Relaxed surfaces of Gd2SiO5 (C2/c)

Miller indices refer to the conventional cell with roughly a = 14.6 Å, b = 6.8 Å, c = 10.5 Å, beta = 122.2°. A slab's termination, or an adsorbate's site, needn't be the most stable one. Unless it was free, the lattice is the bulk crystal's, which may come from another functional.

A (10-1) slab (16 Gd, 40 O and 8 Si atoms), relaxed in r2SCAN:
64
Lattice="6.8121 0 0 0 12.6549 0 0 0 25.0329" pbc="T T F"
O 3.768 5.064 7.611
O 6.45 11.391 7.611
O 5.202 2.693 8.01
O 5.016 9.02 8.01
Gd 5.366 0.451 8.471
Si 4.088 3.778 8.541
O 0.13 6.188 8.549
Gd 4.852 6.778 8.471
Si 6.13 10.106 8.541
O 3.276 12.516 8.549
O 2.701 3.101 9.115
O 0.705 9.428 9.115
Gd 0.441 4.052 9.165
Gd 2.965 10.38 9.165
O 4.964 4.491 9.773
O 5.254 10.818 9.773
O 0.363 1.796 10.127
O 3.043 8.124 10.127
Gd 2.588 1.074 10.314
Gd 0.819 7.401 10.314
O 4.835 0.916 10.722
O 5.383 7.243 10.722
O 0.643 5.124 11.071
O 2.763 11.452 11.071
Si 6.21 1.485 11.425
Si 4.008 7.812 11.425
Gd 5.166 4.959 11.951
Gd 5.052 11.286 11.951
O 6.764 0.184 12.234
O 3.454 6.512 12.234
O 5.969 2.752 12.381
O 4.249 9.08 12.381
O 2.563 1.216 12.658
O 0.843 7.543 12.658
O 3.357 3.783 12.802
O 0.049 10.111 12.802
Gd 1.645 5.336 13.088
Gd 1.761 11.664 13.088
Si 2.804 2.483 13.613
Si 0.602 8.811 13.613
O 6.17 5.172 13.968
O 4.049 11.499 13.968
O 1.429 3.053 14.317
O 1.977 9.38 14.317
Gd 5.994 2.895 14.726
Gd 4.224 9.223 14.726
O 3.769 2.173 14.911
O 6.449 8.501 14.911
O 1.85 5.805 15.264
O 1.556 12.132 15.264
O 6.108 0.869 15.924
Gd 6.372 6.245 15.875
O 4.11 7.196 15.924
Gd 3.846 12.572 15.875
Si 0.682 0.19 16.497
O 6.682 4.108 16.49
Si 2.724 6.518 16.497
O 3.536 10.436 16.49
Gd 1.961 3.518 16.569
Gd 1.445 9.845 16.569
O 1.799 1.274 17.026
O 1.607 7.602 17.026
O 3.044 5.233 17.428
O 0.363 11.56 17.428

A (20-1) slab (16 Gd, 40 O and 8 Si atoms), relaxed in r2SCAN:
64
Lattice="6.8121 0 0 3.406 9.1081 0 0 0 29.8964" pbc="T T F"
O 3.601 1.17 8.144
O 6.434 6.115 8.668
O 8.587 7.848 9.04
Gd 8.545 5.535 9.077
O 3.163 3.665 9.181
Gd 6.411 8.352 9.232
Si 3.939 2.203 9.312
O 4.193 9.074 9.488
O 5.476 2.554 9.809
Si 3.036 8.074 10.047
O 3.532 6.503 10.122
Gd 1.011 2.169 10.188
Gd 5.274 5.053 10.206
O 3.238 1.43 10.625
O 7.516 4.423 10.646
O 6.032 7.174 11.249
O 9.286 8.625 11.466
Gd 4.984 1.512 12.33
O 7.358 2.088 12.25
O 5.184 4.138 12.449
Si 6.138 7.559 12.81
O 2.762 5.27 12.949
Gd 7.489 4.317 12.962
O 6.87 8.994 13.1
O 3.296 2.709 13.444
Si 3.89 4.225 13.473
Gd 9.198 7.506 13.527
O 7.044 6.452 13.603
O 4.728 7.697 13.642
Gd 1.616 1.129 14.04
O 6.086 0.605 14.177
O 7.782 3.194 14.94
O 4.376 4.668 14.957
O 9.491 7.257 15.719
Gd 5.021 6.733 15.858
O 1.32 0.164 16.256
O 3.635 1.409 16.292
Gd 5.79 0.356 16.368
Si 7.294 3.637 16.424
O 6.702 5.154 16.453
O 6.869 7.976 16.797
O 6.165 2.592 16.946
Gd 4.08 3.544 16.934
Si 2.73 0.303 17.087
O 1.775 3.723 17.449
O 3.95 5.773 17.647
Gd 8.389 6.35 17.567
O 9.285 8.345 18.43
O 2.625 0.689 18.648
O 4.108 3.438 19.251
O 6.644 6.433 19.273
Gd 1.866 2.809 19.691
Gd 4.416 5.692 19.709
O 6.937 1.359 19.775
Si 9.847 8.896 19.849
O 2.068 5.306 20.09
O 4.191 7.896 20.408
Si 7.343 5.659 20.586
O 6.564 4.198 20.716
Gd 6.409 8.618 20.665
Gd 5.137 2.326 20.819
O 5.179 0.013 20.856
O 3.026 1.746 21.229
O 7.006 6.692 21.753

A (11-1) slab (16 Gd, 40 O and 8 Si atoms), relaxed in r2SCAN:
64
Lattice="8.0417 0 0 -0.0572 9.7239 0 0 0 26.4571" pbc="T T F"
O 2.29 2.145 7.863
O 4.956 7.235 8
Gd 1.737 4.227 8.168
O 3.27 9.395 8.623
Gd 4.46 1.935 8.697
O 0.19 5.875 8.682
O 5.8 0.075 8.92
Si 4.657 8.57 8.854
O 3.669 4.275 9.068
Gd 1.51 0.654 9.422
O 6.316 3.253 9.442
Gd 5.49 5.641 9.46
O 0.516 8.356 9.939
O 0.928 3.329 9.999
Si 0.497 6.719 10.039
O 4.724 7.926 10.391
Si 7.474 2.863 10.526
O 3.288 1.798 10.574
O 7.713 1.268 10.79
O 1.862 6.178 10.765
O 7.188 6.483 10.985
Gd 6.648 8.909 11.337
Gd 2.706 4.081 11.394
O 4.533 5.308 11.587
O 7.202 3.544 11.976
Si 3.625 1.153 12.055
Gd 3.476 7.342 12.144
O 5.193 0.858 12.195
O 2.665 9.54 12.219
Gd 6.366 5.475 12.923
O 3.054 2.333 13.034
O 5.47 7.586 13.109
O 7.613 9.458 13.347
O 2.045 4.987 13.422
Gd 6.775 1.845 13.533
O 2.379 7.502 14.243
O 7.948 6.464 14.26
Gd 1.565 9.7 14.313
Si 1.473 6.166 14.402
O 5.94 3.777 14.481
O 0.566 2.011 14.87
Gd 2.392 3.238 15.061
Gd 6.434 8.135 15.118
O 5.951 0.837 15.47
O 3.236 1.141 15.694
O 5.429 6.052 15.666
Si 5.667 4.456 15.93
O 1.809 5.519 15.882
O 0.315 9.117 16.066
Si 4.601 0.6 16.417
O 4.171 3.99 16.456
O 4.526 8.687 16.516
Gd 7.65 1.678 16.996
O 6.824 4.066 17.015
Gd 3.587 6.666 17.029
O 1.429 3.043 17.39
O 7.34 7.244 17.541
Si 0.384 8.474 17.604
O 4.909 1.443 17.774
Gd 0.638 5.385 17.76
O 1.772 7.65 17.832
Gd 3.362 3.092 18.287
O 0.143 0.086 18.457
O 2.809 5.175 18.591
